Relaxed surfaces of AcAgBi2 (P4/nmm)

Miller indices refer to the conventional cell with roughly a = 4.7 Å, c = 10.9 Å. A slab's termination, or an adsorbate's site, needn't be the most stable one. Unless it was free, the lattice is the bulk crystal's, which may come from another functional.

A (112) slab (8 Ac, 8 Ag and 16 Bi atoms), relaxed in r2SCAN+rVV10:
32
Lattice="6.5505 0 0 0 12.9629 0 0 0 25.2418" pbc="T T F"
Bi 0 11.956 7.69
Bi 1.715 3.094 8.408
Bi 4.835 3.094 8.408
Bi 0 7.102 8.419
Ac 3.275 12.843 8.446
Ac 3.275 6.323 8.575
Ag 1.439 9.615 8.629
Ag 5.112 9.615 8.629
Bi 3.275 10.311 10.732
Ag 1.467 7.931 11.045
Ag 5.083 7.931 11.045
Bi 1.614 1.586 11.15
Bi 4.937 1.586 11.15
Ac 0 4.754 11.153
Ac 0 11.352 11.214
Bi 3.275 5.654 11.767
Bi 0 8.687 13.475
Ac 3.275 2.989 14.028
Ac 3.275 9.586 14.089
Bi 1.661 12.754 14.092
Bi 4.889 12.754 14.092
Ag 1.808 6.409 14.197
Ag 4.742 6.409 14.197
Bi 0 4.029 14.51
Ag 1.837 4.725 16.613
Ag 4.714 4.725 16.613
Ac 0 8.018 16.667
Ac 0 1.497 16.796
Bi 3.275 7.239 16.823
Bi 1.56 11.246 16.833
Bi 4.991 11.246 16.833
Bi 3.275 2.384 17.552

A (102) slab (6 Ac, 6 Ag and 12 Bi atoms), relaxed in r2SCAN+rVV10 with the first 8 atoms held:
24
Lattice="4.6319 0 0 0 14.524 0 0 0 24.7185" pbc="T T F"
Bi 1.158 2.092 11.467
Ag 1.158 9.354 11.467
Ac 1.158 13.002 11.481
Bi 1.158 6.457 12.075
Bi 3.474 10.774 12.643
Ac 3.474 4.229 13.237
Bi 3.474 0.615 13.251
Ag 3.474 7.877 13.251
Bi 1.158 4.889 7.85
Ac 1.158 1.442 8.16
Ag 1.158 12.15 8.326
Bi 1.158 9.391 8.408
Bi 3.474 13.727 8.862
Bi 3.474 3.736 9.595
Ac 3.474 7.221 9.708
Ag 3.474 10.718 9.666
Ac 1.158 10.01 15.011
Ag 1.158 6.512 15.052
Bi 1.158 13.494 15.123
Bi 1.158 3.503 15.857
Bi 3.474 7.84 16.31
Ag 3.474 5.081 16.392
Ac 3.474 1.264 16.558
Bi 3.474 12.342 16.868

A (113) slab (20 Ac, 20 Ag and 40 Bi atoms), relaxed in r2SCAN+rVV10 with the first 30 atoms held:
80
Lattice="13.101 0 0 3.2753 14.8887 0 0 0 28.1037" pbc="T T F"
Bi 4.913 10.445 12.221
Bi 8.188 10.445 12.221
Bi 11.463 10.445 12.221
Bi 14.739 10.445 12.221
Ac 3.275 13.61 12.821
Ac 9.826 13.61 12.821
Bi 3.275 4.386 13.438
Bi 9.826 4.386 13.438
Ag 1.638 1.92 13.451
Ag 4.913 1.92 13.451
Ag 8.188 1.92 13.451
Ag 11.463 1.92 13.451
Bi 6.551 14.342 13.465
Bi 13.101 14.342 13.465
Ac 6.551 5.118 14.081
Ac 13.101 5.118 14.081
Bi 4.913 8.283 14.682
Bi 8.188 8.283 14.682
Bi 11.463 8.283 14.682
Bi 14.739 8.283 14.682
Ac 6.551 11.449 15.282
Ac 13.101 11.449 15.282
Bi 6.551 2.224 15.898
Bi 13.101 2.224 15.898
Bi 3.275 12.181 15.926
Bi 9.826 12.181 15.926
Ag 4.913 14.647 15.912
Ag 8.188 14.647 15.912
Ag 11.463 14.647 15.912
Ag 14.739 14.647 15.912
Bi 3.401 3.625 8.306
Bi 9.697 3.625 8.31
Ac 13.1 3.582 8.3
Bi 3.307 8.677 8.291
Bi 9.794 8.679 8.292
Ag 2.045 6.163 8.708
Ag 11.056 6.164 8.707
Ag 4.844 6.164 8.774
Ag 8.257 6.165 8.773
Ac 13.104 9.326 9.2
Ac 6.549 9.381 9.198
Bi 4.954 12.499 9.836
Bi 8.156 12.479 9.832
Bi 11.516 12.459 9.8
Bi 14.68 12.48 9.804
Ac 3.328 0.839 10.442
Ac 9.774 0.825 10.434
Bi 13.101 6.272 10.785
Bi 13.1 1.613 10.938
Ag 1.972 3.98 10.922
Ag 11.13 3.977 10.923
Ag 4.917 4.057 10.867
Ag 8.183 4.056 10.867
Bi 6.552 1.645 10.971
Bi 6.551 6.55 11.055
Ac 3.277 7.331 11.623
Ac 9.825 7.331 11.621
Ac 3.254 2.925 16.547
Ac 9.844 2.932 16.538
Bi 4.817 6.035 17.134
Bi 8.278 6.038 17.135
Bi 1.646 6.099 17.271
Bi 11.451 6.1 17.273
Ac 3.196 9.319 17.656
Ac 9.904 9.318 17.659
Ag 5.074 12.579 18.141
Ag 8.026 12.577 18.141
Ag 11.644 12.584 18.123
Ag 14.564 12.58 18.128
Bi 3.275 0.089 18.649
Bi 13.101 10.117 18.632
Bi 9.836 0.109 18.657
Bi 6.547 10.081 18.693
Ac 6.556 0.861 18.827
Ac 13.102 0.897 18.837
Bi 1.544 4.049 19.563
Bi 4.952 3.995 19.586
Bi 8.135 3.998 19.588
Bi 11.536 4.037 19.558
Ac 6.546 6.99 19.846

A (103) slab (8 Ac, 8 Ag and 16 Bi atoms), relaxed in r2SCAN+rVV10:
32
Lattice="4.6319 0 0 0 17.8387 0 0 0 25.9658" pbc="T T F"
Bi 1.158 4.824 7.585
Ag 1.158 7.58 8.141
Bi 3.474 16.825 8.122
Ac 3.474 2.551 8.781
Ac 1.158 11.522 8.915
Bi 3.474 9.114 8.958
Ag 3.474 5.957 9.112
Bi 1.158 15.094 9.147
Ag 1.158 4.437 10.532
Bi 1.158 1.341 10.867
Bi 3.474 13.24 10.993
Ac 1.158 7.92 11.41
Ac 3.474 16.748 11.607
Bi 3.474 5.498 12.092
Ag 3.474 2.543 12.215
Bi 1.158 11.526 12.276
Bi 3.474 9.517 13.69
Ag 1.158 0.662 13.751
Bi 1.158 15.546 13.874
Ac 1.158 4.295 14.359
Ac 3.474 13.123 14.556
Bi 1.158 7.803 14.973
Bi 3.474 1.863 15.098
Ag 3.474 16.607 15.434
Bi 3.474 5.949 16.818
Ag 1.158 15.086 16.854
Bi 1.158 11.93 17.008
Ac 3.474 9.522 17.05
Ac 1.158 0.654 17.185
Bi 1.158 4.219 17.844
Ag 3.474 13.463 17.825
Bi 3.474 16.219 18.381
